Relaxed point defects in SnSiGe6 (P-42m)

Each is one defect in a periodic cell, named by the atoms that it adds and removes. Nearby atoms may have rearranged, and its site needn't be the most stable one. Unless it was free, the lattice is the bulk crystal's, which may come from another functional.

One Si vacancy (Ge36Si5Sn6, charge -3, atomic moments summing to 0.6 μB), loosely relaxed in r2SCAN+rVV10:
47
Lattice="-5.7409 -5.7409 5.7286 -5.7409 5.7409 5.7286 -5.7409 0 -11.4571" pbc="T T T"
Ge -7.249 1.477 -7.199
Ge -9.741 -1.803 -7.069
Sn -11.36 -0.115 -5.823
Sn -11.351 -5.612 -5.664
Sn -5.874 -0.129 -5.679
Si -8.612 2.869 -5.729
Ge -9.701 -3.914 -4.421
Ge -7.479 -1.796 -4.359
Ge -12.943 -1.473 -4.255
Ge -9.984 1.472 -4.279
Ge -12.907 4.293 -4.268
Ge -11.447 -2.923 -2.891
Ge -5.771 -2.839 -2.872
Ge -8.592 -0.068 -2.906
Ge -2.866 0.006 -2.852
Ge -5.759 2.87 -2.892
Ge -14.271 0.074 -2.815
Ge -11.517 2.795 -2.846
Ge -7.247 -4.251 -1.458
Ge -15.701 -1.454 -1.464
Ge -4.23 -1.516 -1.459
Ge -7.266 1.492 -1.482
Ge -10.017 4.249 -1.493
Ge -10.05 -1.467 -1.447
Ge -13.258 1.836 -1.276
Sn -11.598 0.116 -0.092
Si -8.662 -2.878 -0.011
Sn -5.746 0.007 -0.004
Si -8.637 2.878 -0.006
Ge -10.034 -4.303 1.438
Ge -12.99 -1.454 1.451
Ge -7.26 -1.519 1.455
Ge -10.026 1.493 1.456
Ge -4.218 1.495 1.47
Ge -7.239 4.232 1.466
Ge -14.411 0.065 2.821
Ge -5.705 -2.815 2.871
Ge -2.917 -0.065 2.906
Ge -8.615 0.009 2.851
Ge -5.728 2.876 2.881
Ge -7.197 -4.234 4.256
Ge -9.978 -1.519 4.253
Ge -7.203 1.462 4.289
Si -8.585 -2.863 5.734
Sn -11.47 -0.002 5.729
Si -8.56 2.883 5.743
Ge -9.966 1.498 7.199

One interstitial Sn atom (Ge36Si6Sn7, charge +2), relaxed in r2SCAN+rVV10:
49
Lattice="-5.7409 -5.7409 5.7286 -5.7409 5.7409 5.7286 -5.7409 0 -11.4571" pbc="T T T"
Ge -7.297 1.444 -7.243
Si -8.678 -2.802 -5.765
Si -8.731 2.752 -5.831
Sn -5.813 0 -5.717
Ge -10.13 -4.101 -4.386
Ge -7.316 -1.485 -4.265
Ge -10.063 1.479 -4.275
Ge -11.574 -2.855 -2.859
Ge -5.766 -2.804 -2.87
Ge -8.677 0.007 -2.878
Ge -2.914 0.01 -2.861
Ge -11.582 2.822 -2.881
Ge -5.769 2.801 -2.872
Ge -10.021 -1.508 -1.492
Ge -4.264 -1.475 -1.453
Ge -13.101 1.515 -1.467
Ge -7.303 1.478 -1.473
Ge -10.145 4.13 -1.4
Ge -7.283 -4.099 -1.322
Sn -11.522 0.026 -0.096
Sn -5.797 -0.001 -0.009
Sn -0.049 -0.023 -0.019
Si -8.604 2.914 -0.041
Si -8.712 -2.765 0.086
Ge -13.04 -1.641 1.305
Ge -10.002 -4.271 1.442
Ge -9.95 1.549 1.408
Ge -7.277 -1.476 1.502
Ge -1.546 -1.496 1.459
Ge -4.305 1.475 1.472
Ge -7.299 4.239 1.486
Sn -14.516 0.016 2.845
Ge -2.933 -0.025 2.831
Ge -5.797 -2.866 2.883
Ge -11.565 -0.044 2.873
Ge -8.619 0.015 2.91
Ge -5.802 2.844 2.855
Ge -4.305 -1.465 4.24
Ge -4.31 4.211 4.243
Ge -7.279 -4.258 4.261
Ge -7.291 1.534 4.305
Ge -9.96 -1.571 4.361
Sn -5.821 -0.018 5.725
Si -8.653 2.897 5.736
Si -8.596 -2.954 5.807
Sn -11.5 0.019 5.844
Ge -7.312 -1.486 7.218
Ge -9.993 1.553 7.227
Ge -8.693 -0.01 8.606

One interstitial Sn atom (Ge36Si6Sn7, charge +4), loosely relaxed in r2SCAN+rVV10:
49
Lattice="-5.7409 -5.7409 5.7286 -5.7409 5.7409 5.7286 -5.7409 0 -11.4571" pbc="T T T"
Ge -7.24 1.497 -7.208
Si -8.709 -2.609 -5.971
Si -8.63 2.855 -5.764
Sn -5.715 0.049 -5.745
Ge -10.192 -3.955 -4.543
Ge -7.281 -1.398 -4.304
Ge -9.985 1.493 -4.321
Ge -11.561 -2.818 -2.873
Ge -8.625 0.049 -2.859
Ge -11.51 2.836 -2.944
Ge -5.69 -2.816 -2.769
Ge -2.798 -0.001 -2.845
Ge -5.703 2.785 -2.815
Ge -9.864 -1.62 -1.578
Ge -13.023 1.508 -1.539
Ge -4.178 -1.395 -1.385
Ge -7.265 1.496 -1.43
Ge -7.198 -4.249 -1.283
Ge -10.145 4.052 -1.344
Sn -11.371 -0.11 -0.14
Sn -5.766 0.012 0.025
Si -8.639 -2.88 0.066
Si -8.62 2.818 0.061
Ge -12.909 -1.628 1.447
Ge -4.24 1.553 1.414
Ge -9.952 -4.285 1.517
Ge -7.263 -1.482 1.471
Ge -1.523 -1.482 1.459
Sn -13.185 1.386 1.454
Ge -9.975 1.437 1.524
Ge -7.248 4.213 1.496
Ge -5.76 -2.876 2.812
Ge -2.857 0.09 2.762
Ge -8.612 -0.044 2.914
Ge -5.755 2.831 2.85
Ge -14.189 -0.374 3.26
Ge -4.346 -1.321 4.039
Ge -4.237 4.202 4.207
Ge -7.217 -4.2 4.273
Ge -9.966 -1.541 4.258
Ge -7.271 1.525 4.26
Si -8.601 -2.857 5.721
Sn -5.772 0.013 5.693
Si -8.618 2.879 5.725
Sn -5.712 5.663 5.69
Sn -11.414 -0.097 5.79
Ge -7.269 -1.451 7.16
Ge -9.978 1.527 7.187
Ge -8.667 -0.013 8.566

One interstitial Sn atom (Ge36Si6Sn7, charge -2), loosely relaxed in r2SCAN+rVV10:
49
Lattice="-5.7409 -5.7409 5.7286 -5.7409 5.7409 5.7286 -5.7409 0 -11.4571" pbc="T T T"
Ge -9.872 -1.336 -7.315
Ge -7.144 1.403 -7.349
Ge -9.915 4.164 -7.233
Si -8.516 2.681 -5.876
Si -8.527 -2.673 -5.782
Sn -5.588 0.044 -5.809
Sn -11.453 -0.016 -5.747
Sn -11.155 5.511 -5.419
Ge -10.61 -3.482 -4.881
Ge -7.133 -1.37 -4.279
Ge -9.971 1.511 -4.295
Ge -12.973 4.143 -4.231
Ge -9.233 4.734 -3.473
Ge -8.599 0.041 -2.864
Ge -11.495 -2.687 -2.758
Ge -5.632 -2.683 -2.782
Ge -2.669 0.107 -2.838
Ge -11.572 2.684 -2.784
Ge -5.629 2.726 -2.806
Ge -4.069 -1.354 -1.475
Ge -13.136 1.423 -1.432
Ge -7.213 1.457 -1.407
Ge -10.033 3.97 -1.356
Ge -7.215 -3.892 -1.307
Ge -9.998 -1.32 -1.341
Sn -5.673 -0.016 0.031
Si -8.602 -2.649 0.14
Si -8.58 2.787 0.097
Sn -11.643 0.063 0.183
Ge -12.88 -1.879 1.4
Ge -4.198 1.601 1.367
Ge -9.836 -4.245 1.462
Ge -7.21 4.246 1.467
Ge -7.196 -1.383 1.606
Ge -10.01 1.531 1.567
Sn -13.991 1.308 2.139
Ge -2.822 0.072 2.67
Ge -5.72 2.86 2.849
Ge -5.711 -2.812 2.945
Ge -8.61 0.072 2.939
Ge -9.94 -1.482 4.263
Ge -7.223 1.531 4.303
Ge -7 -4.319 4.451
Sn -11.549 0.027 5.64
Si -8.508 -2.817 5.698
Si -8.605 2.899 5.72
Ge -10.089 1.573 7.132
Ge -7.285 -1.376 7.253
Ge -8.77 0.061 8.547

One interstitial Sn atom (Ge36Si6Sn7, charge -4), relaxed in r2SCAN+rVV10:
49
Lattice="-5.7409 -5.7409 5.7286 -5.7409 5.7409 5.7286 -5.7409 0 -11.4571" pbc="T T T"
Ge -7.179 1.574 -7.344
Si -8.62 -2.633 -5.854
Sn -5.588 0.087 -5.927
Si -8.613 2.766 -5.807
Sn -11.475 5.729 -5.72
Ge -10.147 -3.905 -4.557
Ge -7.168 -1.324 -4.393
Ge -9.992 1.472 -4.282
Ge -11.582 -2.636 -3.011
Ge -5.6 2.669 -2.95
Ge -6.015 -2.953 -2.917
Ge -8.555 0.075 -2.894
Ge -2.766 0.082 -2.858
Ge -11.575 2.743 -2.862
Sn -8.568 -4.068 -2.559
Ge -4.243 -1.434 -1.632
Ge -15.689 -1.493 -1.466
Ge -9.91 -1.479 -1.528
Ge -13.1 1.481 -1.403
Ge -7.227 1.524 -1.41
Ge -10.051 3.91 -1.366
Ge -6.306 -3.464 -0.464
Sn -5.747 -0.058 0.004
Sn -11.506 -0.039 -0.019
Si -8.509 -2.674 0.098
Si -8.707 2.688 0.194
Ge -9.788 -4.278 1.339
Ge -12.851 -1.793 1.338
Ge -4.254 1.535 1.385
Ge -1.517 -1.474 1.492
Ge -7.287 4.198 1.489
Ge -10.112 1.384 1.628
Ge -7.296 -1.314 1.693
Ge -5.665 -2.769 2.849
Ge -2.845 0.119 2.77
Ge -5.723 2.9 2.855
Ge -8.647 0.125 3.089
Ge -13.922 -0.819 3.248
Ge -10.004 -1.549 4.247
Ge -4.219 -1.315 4.156
Ge -7.149 -4.149 4.26
Ge -7.259 1.682 4.372
Sn -12.09 -0.335 5.146
Si -8.616 -2.823 5.717
Sn -5.796 0.028 5.701
Si -8.703 3.027 5.752
Ge -10.24 1.483 6.918
Ge -7.44 -1.303 7.195
Ge -8.842 0.173 8.577

One interstitial Sn atom (Ge36Si6Sn7, charge -1, atomic moments summing to 0.5 μB), loosely relaxed in r2SCAN+rVV10:
49
Lattice="-5.7409 -5.7409 5.7286 -5.7409 5.7409 5.7286 -5.7409 0 -11.4571" pbc="T T T"
Ge -7.16 1.421 -7.374
Ge -9.953 4.188 -7.211
Si -8.597 -2.593 -5.878
Sn -5.593 0.035 -5.851
Si -8.543 2.678 -5.891
Ge -10.237 -3.604 -4.516
Ge -7.164 -1.373 -4.322
Ge -9.981 1.501 -4.289
Ge -12.937 4.177 -4.262
Ge -9.231 4.598 -3.5
Ge -8.602 0.03 -2.881
Ge -5.623 2.719 -2.853
Ge -11.611 -2.594 -2.819
Ge -5.582 -2.634 -2.847
Ge -2.667 0.098 -2.844
Ge -11.604 2.676 -2.785
Ge -4.071 -1.331 -1.459
Ge -10.021 -1.332 -1.39
Ge -13.152 1.434 -1.392
Ge -7.214 1.468 -1.443
Ge -10.045 3.92 -1.358
Ge -6.978 -3.784 -1.188
Sn -5.699 0.005 0.019
Si -8.616 -2.658 0.113
Si -8.585 2.761 0.091
Sn -16.953 -0.086 0.239
Sn -11.621 0.045 0.167
Ge -9.831 -4.273 1.439
Ge -12.864 -1.899 1.356
Ge -4.213 1.589 1.379
Ge -7.219 4.24 1.455
Ge -7.23 -1.37 1.575
Ge -10 1.502 1.568
Sn -14.045 1.146 2.568
Ge -2.819 0.062 2.656
Ge -5.729 2.874 2.845
Ge -5.738 -2.812 2.893
Ge -8.608 0.068 2.958
Ge -4.195 -1.313 4.084
Ge -9.959 -1.501 4.236
Ge -7.219 1.546 4.295
Ge -7.04 -4.279 4.397
Si -8.558 -2.832 5.681
Sn -11.485 -0.001 5.688
Sn -5.717 0.003 5.695
Si -8.591 2.906 5.716
Ge -7.351 -1.337 7.171
Ge -10.045 1.563 7.159
Ge -8.757 0.049 8.581

One interstitial Sn atom (Ge36Si6Sn7, charge -3, atomic moments summing to 0.5 μB), relaxed in r2SCAN+rVV10:
49
Lattice="-5.7409 -5.7409 5.7286 -5.7409 5.7409 5.7286 -5.7409 0 -11.4571" pbc="T T T"
Ge -7.178 1.572 -7.334
Si -8.613 -2.601 -5.875
Sn -5.602 0.079 -5.912
Si -8.615 2.793 -5.827
Sn -11.428 -5.715 -5.699
Ge -10.089 -3.859 -4.51
Ge -7.178 -1.322 -4.376
Ge -9.998 1.496 -4.308
Ge -11.556 -2.627 -2.963
Ge -5.598 2.673 -2.955
Ge -5.961 -2.923 -2.903
Ge -8.585 0.089 -2.898
Ge -11.572 2.77 -2.893
Ge -2.76 0.066 -2.84
Sn -8.533 -4.097 -2.487
Ge -4.26 -1.436 -1.601
Ge -15.71 -1.482 -1.485
Ge -9.952 -1.402 -1.468
Ge -13.123 1.516 -1.455
Ge -7.238 1.535 -1.427
Ge -10.066 3.918 -1.368
Ge -6.281 -3.58 -0.459
Si -8.537 -2.75 0.043
Sn -11.573 0.014 0.002
Sn -5.758 -0.03 -0.002
Si -8.722 2.683 0.184
Ge -12.855 -1.787 1.331
Ge -9.796 -4.307 1.357
Ge -4.252 1.537 1.39
Ge -1.503 -1.451 1.464
Ge -7.308 4.169 1.508
Ge -7.329 -1.325 1.617
Ge -10.117 1.387 1.621
Ge -5.709 -2.743 2.84
Ge -2.838 0.116 2.762
Ge -5.736 2.881 2.861
Ge -8.65 0.106 3.055
Ge -13.903 -0.851 3.271
Ge -4.235 -1.302 4.139
Ge -9.978 -1.562 4.235
Ge -7.144 -4.151 4.271
Ge -7.279 1.658 4.357
Sn -12.074 -0.415 5.169
Si -8.606 -2.83 5.72
Sn -5.791 0.04 5.689
Si -8.695 3.01 5.756
Ge -10.215 1.515 6.985
Ge -7.393 -1.323 7.178
Ge -8.813 0.135 8.535

One interstitial Ge atom (Ge37Si6Sn6, charge -2), loosely relaxed in r2SCAN+rVV10:
49
Lattice="-5.7409 -5.7409 5.7286 -5.7409 5.7409 5.7286 -5.7409 0 -11.4571" pbc="T T T"
Ge -7.198 1.553 -7.316
Ge -10.002 4.261 -7.2
Sn -5.426 0.145 -6.053
Si -8.541 -2.655 -5.83
Si -8.616 2.803 -5.83
Sn -11.4 -5.679 -5.655
Ge -7.094 -1.24 -4.454
Ge -9.985 -3.883 -4.411
Ge -9.97 1.465 -4.316
Ge -11.563 -2.657 -2.956
Ge -5.629 -2.58 -2.96
Ge -5.646 2.729 -2.951
Ge -8.573 0.015 -2.892
Ge -11.57 2.712 -2.915
Ge -2.711 0.069 -2.823
Ge -9.159 -4.57 -2.303
Ge -4.127 -1.365 -1.459
Ge -13.116 1.493 -1.483
Ge -7.226 1.507 -1.461
Ge -7.142 -3.615 -1.395
Ge -10.018 -1.386 -1.442
Ge -10.054 3.778 -1.373
Sn -5.729 0.026 0.01
Sn -11.585 0.058 0.053
Si -8.596 -2.577 0.16
Si -8.651 2.663 0.167
Ge -12.918 -1.731 1.345
Ge -9.804 -4.269 1.432
Ge -4.227 1.556 1.437
Ge -1.48 -1.471 1.477
Ge -7.265 4.232 1.45
Ge -7.247 -1.29 1.632
Ge -10.055 1.426 1.636
Ge -5.713 -2.807 2.815
Ge -2.846 0.072 2.788
Ge -5.746 2.908 2.848
Ge -8.648 0.065 3.061
Ge -13.821 -0.946 3.413
Ge -4.215 -1.401 4.155
Ge -7.14 -4.147 4.318
Ge -10.023 -1.546 4.267
Ge -7.253 1.613 4.322
Sn -11.848 -0.069 5.353
Si -8.616 -2.808 5.742
Sn -5.758 0.017 5.667
Si -8.643 2.921 5.775
Ge -10.195 1.448 7.003
Ge -7.366 -1.317 7.172
Ge -8.808 0.106 8.543

One interstitial Ge atom (Ge37Si6Sn6, charge -1, atomic moments summing to 0.5 μB), loosely relaxed in r2SCAN+rVV10:
49
Lattice="-5.7409 -5.7409 5.7286 -5.7409 5.7409 5.7286 -5.7409 0 -11.4571" pbc="T T T"
Ge -7.201 1.53 -7.324
Sn -5.51 0.104 -5.972
Si -8.561 -2.663 -5.817
Si -8.621 2.781 -5.847
Sn -11.413 -5.699 -5.676
Ge -10.08 -3.859 -4.412
Ge -7.133 -1.283 -4.397
Ge -9.982 1.477 -4.316
Ge -5.639 2.735 -2.955
Ge -11.589 -2.635 -2.918
Ge -5.647 -2.608 -2.937
Ge -8.579 0.046 -2.885
Ge -11.57 2.748 -2.92
Ge -2.731 0.052 -2.842
Ge -8.97 -4.671 -2.486
Ge -15.732 -1.485 -1.481
Ge -4.152 -1.363 -1.459
Ge -13.103 1.511 -1.477
Ge -7.232 1.535 -1.453
Ge -10.018 -1.362 -1.445
Ge -10.046 3.865 -1.414
Ge -7.146 -3.629 -1.325
Sn -5.74 0.04 0.01
Sn -11.582 0.068 0.049
Si -8.616 -2.556 0.17
Si -8.67 2.711 0.15
Ge -12.898 -1.76 1.289
Ge -9.804 -4.266 1.415
Ge -4.233 1.552 1.443
Ge -7.26 4.231 1.449
Ge -1.494 -1.477 1.461
Ge -7.245 -1.286 1.631
Ge -10.052 1.44 1.62
Ge -5.733 -2.811 2.832
Ge -2.849 0.056 2.78
Ge -5.749 2.905 2.849
Ge -8.649 0.074 3.049
Ge -13.7 -1.04 3.418
Ge -4.228 -1.4 4.164
Ge -7.163 -4.168 4.309
Ge -10.016 -1.537 4.262
Ge -7.26 1.614 4.319
Sn -11.761 -0.027 5.444
Si -8.62 -2.821 5.742
Sn -5.763 0.026 5.67
Si -8.653 2.924 5.762
Ge -10.163 1.479 7.048
Ge -7.365 -1.32 7.165
Ge -8.783 0.107 8.553

One interstitial Si atom (Ge36Si7Sn6, charge +4), loosely relaxed in r2SCAN+rVV10:
49
Lattice="-5.7409 -5.7409 5.7286 -5.7409 5.7409 5.7286 -5.7409 0 -11.4571" pbc="T T T"
Ge -7.306 1.528 -7.249
Si -8.149 -1.975 -6.341
Sn -5.802 -0.05 -5.818
Si -8.631 2.88 -5.744
Ge -9.983 1.494 -4.314
Ge -7.241 -1.439 -4.085
Ge -10.105 -4.473 -4.026
Ge -11.415 2.956 -2.95
Ge -11.522 -2.831 -2.869
Ge -2.882 -0.013 -2.872
Ge -5.783 2.852 -2.867
Ge -8.725 0.066 -2.775
Ge -12.986 1.585 -1.555
Ge -10.051 -1.51 -1.455
Ge -4.232 -1.486 -1.45
Ge -7.304 -4.288 -1.405
Ge -7.253 1.505 -1.444
Ge -9.988 4.085 -1.327
Si -8.685 -2.879 0.003
Sn -5.77 -0.024 -0.024
Sn -11.525 0.007 0.116
Si -8.588 2.801 0.088
Si -13.664 1.967 0.882
Ge -4.296 1.595 1.315
Ge -7.287 -1.509 1.428
Ge -1.517 -1.464 1.418
Ge -10.035 -4.26 1.492
Ge -13.059 -1.533 1.514
Ge -9.926 1.442 1.511
Ge -7.25 4.257 1.48
Ge -2.891 0.17 2.653
Ge -5.752 -2.882 2.784
Ge -5.749 2.862 2.825
Ge -8.593 -0.049 2.889
Ge -11.434 2.719 2.941
Ge -14.41 -0.168 3.057
Ge -4.389 -1.221 3.97
Ge -7.251 -4.181 4.238
Ge -10.01 -1.494 4.215
Ge -7.243 1.51 4.223
Ge -4.264 4.213 4.24
Si -8.639 -2.811 5.661
Sn -11.483 -0.032 5.734
Sn -5.776 0.026 5.729
Si -8.593 2.859 5.702
Ge -7.257 -1.496 7.166
Ge -9.969 1.515 7.156
Ge -8.675 -0.023 8.575
Sn -11.489 0.014 11.378

One interstitial Si atom (Ge36Si7Sn6, charge -2), loosely relaxed in r2SCAN+rVV10:
49
Lattice="-5.7409 -5.7409 5.7286 -5.7409 5.7409 5.7286 -5.7409 0 -11.4571" pbc="T T T"
Ge -7.222 -1.478 -9.975
Ge -7.209 1.561 -7.314
Ge -10.009 4.26 -7.189
Sn -5.331 0.211 -6.148
Si -8.533 -2.653 -5.81
Si -8.619 2.805 -5.817
Sn -11.399 -5.675 -5.638
Ge -7.047 -1.198 -4.503
Ge -9.979 -3.886 -4.377
Ge -9.97 1.459 -4.307
Ge -11.57 -2.648 -2.95
Ge -5.643 -2.571 -2.968
Ge -8.557 -0.002 -2.905
Ge -11.577 2.701 -2.91
Ge -5.649 2.725 -2.943
Ge -2.717 0.059 -2.812
Si -9.13 -4.589 -2.335
Ge -4.137 -1.378 -1.453
Ge -13.13 1.49 -1.478
Ge -7.231 1.497 -1.461
Ge -7.187 -3.616 -1.423
Ge -10.011 -1.385 -1.442
Ge -10.052 3.759 -1.373
Sn -5.726 0.029 0.013
Sn -11.579 0.061 0.045
Si -8.596 -2.573 0.17
Si -8.648 2.656 0.172
Ge -12.905 -1.731 1.344
Ge -9.798 -4.266 1.444
Ge -7.265 4.234 1.448
Ge -4.227 1.55 1.451
Ge -7.241 -1.287 1.635
Ge -10.061 1.427 1.642
Ge -5.718 -2.814 2.821
Ge -2.847 0.061 2.8
Ge -5.75 2.908 2.852
Ge -8.655 0.06 3.063
Ge -13.843 -0.933 3.392
Ge -4.218 -1.416 4.167
Ge -7.145 -4.151 4.329
Ge -10.031 -1.547 4.276
Ge -7.259 1.612 4.321
Sn -11.87 -0.063 5.337
Sn -5.756 0.022 5.663
Si -8.62 -2.81 5.754
Si -8.647 2.915 5.782
Ge -10.206 1.443 7.002
Ge -7.365 -1.309 7.17
Ge -8.819 0.101 8.547

One interstitial Si atom (Ge36Si7Sn6, charge -1, atomic moments summing to 0.5 μB), loosely relaxed in r2SCAN+rVV10:
49
Lattice="-5.7409 -5.7409 5.7286 -5.7409 5.7409 5.7286 -5.7409 0 -11.4571" pbc="T T T"
Ge -7.225 1.559 -7.315
Ge -9.996 4.257 -7.186
Sn -5.355 0.203 -6.133
Si -8.55 -2.667 -5.805
Si -8.619 2.801 -5.805
Sn -11.411 -5.686 -5.654
Ge -7.059 -1.23 -4.477
Ge -10.034 -3.884 -4.376
Ge -9.974 1.46 -4.308
Ge -5.639 -2.585 -2.965
Ge -11.593 -2.634 -2.936
Ge -8.553 0.016 -2.905
Ge -11.57 2.713 -2.907
Ge -5.628 2.721 -2.933
Ge -2.72 0.043 -2.824
Si -9.124 -4.593 -2.362
Ge -10.006 -1.379 -1.454
Ge -4.146 -1.377 -1.453
Ge -13.137 1.492 -1.478
Ge -7.227 1.507 -1.457
Ge -7.205 -3.616 -1.421
Ge -10.038 3.771 -1.369
Sn -5.726 0.036 0.017
Sn -11.574 0.069 0.029
Si -8.599 -2.563 0.178
Si -8.635 2.668 0.182
Ge -12.859 -1.743 1.334
Ge -9.792 -4.265 1.436
Ge -1.486 -1.482 1.48
Ge -4.224 1.546 1.454
Ge -7.247 4.231 1.452
Ge -7.241 -1.281 1.636
Ge -10.057 1.427 1.63
Ge -5.74 -2.815 2.828
Ge -2.851 0.051 2.803
Ge -5.741 2.903 2.857
Ge -8.657 0.062 3.058
Ge -13.841 -0.924 3.355
Ge -4.227 -1.423 4.172
Ge -7.164 -4.162 4.32
Ge -10.019 -1.546 4.275
Ge -7.261 1.613 4.316
Sn -11.823 -0.043 5.373
Sn -5.757 0.027 5.658
Si -8.62 -2.818 5.754
Si -8.649 2.918 5.77
Ge -10.199 1.469 7.021
Ge -7.362 -1.309 7.157
Ge -8.807 0.089 8.539

One interstitial Ge atom (Ge73Si12Sn12, charge +2), relaxed in r2SCAN+rVV10:
97
Lattice="-5.7409 -5.7409 11.4571 -5.7409 -11.4817 -5.7286 5.7409 -11.4817 5.7286" pbc="T T T"
Ge -2.925 -11.478 -2.863
Ge -2.874 -5.745 -2.838
Ge -1.527 -15.723 -1.451
Ge -1.506 -4.22 -1.466
Ge -4.257 -12.991 -1.448
Ge -1.568 -9.892 -1.368
Sn -0.001 -22.958 0.006
Si -2.865 -20.089 0.003
Sn -5.741 -17.207 0.001
Si -2.877 -14.355 0.008
Sn -5.744 -11.464 -0.008
Sn -0.018 -5.74 -0.007
Sn 0.01 -11.465 0.119
Si -2.947 -8.534 0.088
Ge -1.5 -18.702 1.442
Ge -7.242 -12.96 1.446
Ge -4.247 -15.709 1.465
Ge -1.53 -12.996 1.487
Ge -4.266 -9.981 1.485
Ge -1.505 -7.204 1.49
Ge -2.87 -22.961 2.866
Ge -0.008 -20.068 2.871
Ge -2.861 -17.219 2.85
Ge -5.735 -14.329 2.852
Ge 0.022 -14.346 2.871
Ge -2.87 -11.465 2.874
Ge 2.883 -11.485 2.888
Ge -5.739 -8.605 2.886
Ge -0.001 -8.588 2.883
Ge -2.873 -5.724 2.889
Ge 2.865 -5.748 2.866
Ge -0.011 -2.862 2.858
Ge -4.211 -18.737 4.241
Ge -7.277 -15.671 4.225
Ge -1.484 -15.718 4.236
Ge -4.25 -12.946 4.249
Ge -1.5 -21.447 4.251
Ge 1.47 -18.69 4.276
Ge 1.505 -12.969 4.276
Ge -1.499 -9.962 4.265
Ge 4.248 -9.959 4.269
Ge -4.235 -7.229 4.273
Ge 1.502 -7.223 4.281
Ge -1.5 -4.215 4.271
Sn -5.744 -17.205 5.619
Si -2.868 -25.825 5.733
Sn -5.739 -22.953 5.728
Si -2.86 -20.097 5.728
Sn -0.008 -17.193 5.744
Si 2.871 -14.352 5.736
Si -8.621 -14.34 5.724
Si -2.796 -14.279 5.656
Sn -5.731 -11.478 5.744
Sn 0.017 -11.457 5.723
Si -2.867 -8.61 5.733
Ge -7.312 -18.776 7.085
Ge -4.175 -15.645 7.102
Ge -4.215 -21.467 7.178
Ge -1.488 -18.73 7.175
Ge -10.001 -15.68 7.179
Ge 1.505 -15.705 7.199
Ge -7.272 -12.953 7.175
Ge -1.476 -12.951 7.181
Ge 4.231 -12.966 7.183
Ge -4.239 -9.965 7.194
Ge 1.51 -9.963 7.19
Ge -1.502 -7.224 7.177
Ge -5.739 -25.825 8.593
Ge -2.857 -22.971 8.601
Ge -5.739 -20.145 8.595
Ge -5.753 -17.223 8.611
Ge -2.81 -17.222 8.603
Ge -5.739 -14.287 8.591
Ge 0.014 -14.331 8.59
Ge -2.866 -11.489 8.575
Ge -5.738 -8.61 8.597
Ge 0.001 -8.604 8.577
Ge -2.876 -5.744 8.576
Ge -4.243 -24.447 9.986
Ge -1.488 -21.464 9.991
Ge -1.479 -15.682 10.005
Ge -4.217 -12.957 10.013
Ge 1.508 -12.962 10
Ge -1.49 -9.988 9.962
Ge -4.254 -7.215 9.981
Ge -4.168 -18.785 10.098
Si -2.94 -8.691 11.386
Sn -5.731 -22.954 11.452
Si -2.796 -20.163 11.541
Sn 0.009 -17.217 11.458
Si -2.854 -14.339 11.467
Ge -4.247 -21.472 12.941
Ge -1.483 -18.691 12.935
Ge 1.496 -15.699 12.915
Ge -1.495 -12.959 12.92
Ge -4.265 -9.991 12.928
Ge -4.203 -15.669 12.961

One interstitial Si atom (Ge72Si13Sn12, charge +2), relaxed in r2SCAN+rVV10:
97
Lattice="-5.7409 -5.7409 11.4571 -5.7409 -11.4817 -5.7286 5.7409 -11.4817 5.7286" pbc="T T T"
Si -5.737 -11.499 -2.867
Ge -1.489 -15.729 -1.466
Ge -1.485 -9.943 -1.452
Ge -4.185 -13.035 -1.377
Sn -5.732 -17.211 -0.007
Sn 0.011 -17.225 0.014
Si -2.86 -8.603 0.012
Si -2.806 -14.421 0.072
Sn -5.734 -11.469 0.1
Ge -1.528 -18.701 1.446
Ge -4.247 -15.733 1.483
Ge -7.27 -12.996 1.482
Ge -1.486 -12.957 1.473
Ge -4.207 -9.94 1.502
Ge -1.495 -7.224 1.461
Ge -5.747 -20.073 2.871
Ge -0.001 -20.045 2.862
Ge -2.871 -17.231 2.891
Ge 0.005 -14.353 2.865
Ge -5.724 -14.35 2.87
Ge -2.857 -11.492 2.888
Ge 0.004 -8.605 2.864
Ge -2.875 -5.754 2.865
Ge 0.001 -2.913 2.862
Ge -7.225 -15.723 4.239
Ge 4.205 -9.929 4.228
Ge -1.55 -21.394 4.339
Ge -4.268 -18.696 4.277
Ge 1.52 -18.703 4.281
Ge -1.502 -15.703 4.261
Ge -4.238 -12.975 4.276
Ge 1.488 -12.959 4.254
Ge -1.493 -9.961 4.266
Ge -4.239 -7.23 4.279
Ge 1.496 -7.222 4.257
Ge -1.527 -4.24 4.273
Sn -5.741 -22.948 5.72
Sn -5.746 -17.198 5.746
Sn -0.015 -17.224 5.721
Si -2.868 -14.354 5.735
Si 2.809 -14.427 5.665
Si -8.543 -14.289 5.662
Sn -5.726 -11.462 5.723
Sn 0 -11.477 5.734
Si -2.863 -8.61 5.733
Si 2.858 -8.599 5.724
Si -2.936 -20.029 5.804
Ge -9.929 -15.657 7.118
Ge 4.183 -13.019 7.1
Ge -4.264 -21.463 7.211
Ge -7.23 -18.735 7.177
Ge -1.505 -18.69 7.212
Ge -4.235 -15.706 7.2
Ge 1.481 -15.734 7.199
Ge -7.222 -12.954 7.181
Ge -1.506 -12.968 7.183
Ge -4.231 -9.967 7.191
Ge 1.485 -9.945 7.18
Ge -1.497 -7.222 7.171
Ge -5.737 -25.812 8.578
Ge -8.601 -22.97 8.598
Ge -2.87 -22.949 8.601
Ge -5.737 -20.09 8.617
Ge -0.003 -20.076 8.607
Ge -8.563 -17.226 8.6
Ge -2.87 -17.209 8.614
Ge -5.731 -14.333 8.59
Ge -0.007 -14.347 8.587
Ge -8.609 -11.49 8.578
Ge -2.869 -11.485 8.594
Ge 2.83 -11.477 8.596
Ge -5.742 -8.607 8.577
Ge -2.86 -5.74 8.578
Ge -4.248 -24.435 9.976
Ge -1.5 -21.446 9.994
Ge -4.231 -18.714 10.001
Ge -1.5 -15.699 9.998
Ge -4.233 -12.969 10.001
Ge 1.489 -12.99 10.005
Ge -7.232 -9.99 9.964
Ge -1.5 -9.969 9.978
Ge -4.212 -7.256 9.969
Si -2.866 -20.094 11.462
Sn -5.734 -17.221 11.455
Sn -0.001 -17.213 11.455
Si 2.862 -14.358 11.464
Si -2.868 -14.349 11.462
Sn -5.739 -11.476 11.456
Si -2.859 -8.617 11.454
Ge -4.239 -21.45 12.921
Ge -1.504 -18.707 12.908
Ge -4.246 -15.705 12.915
Ge 1.491 -15.714 12.92
Ge -1.503 -12.961 12.901
Ge -4.218 -9.983 12.904
Ge -2.876 -17.227 14.309
Sn -0.001 -17.204 17.084
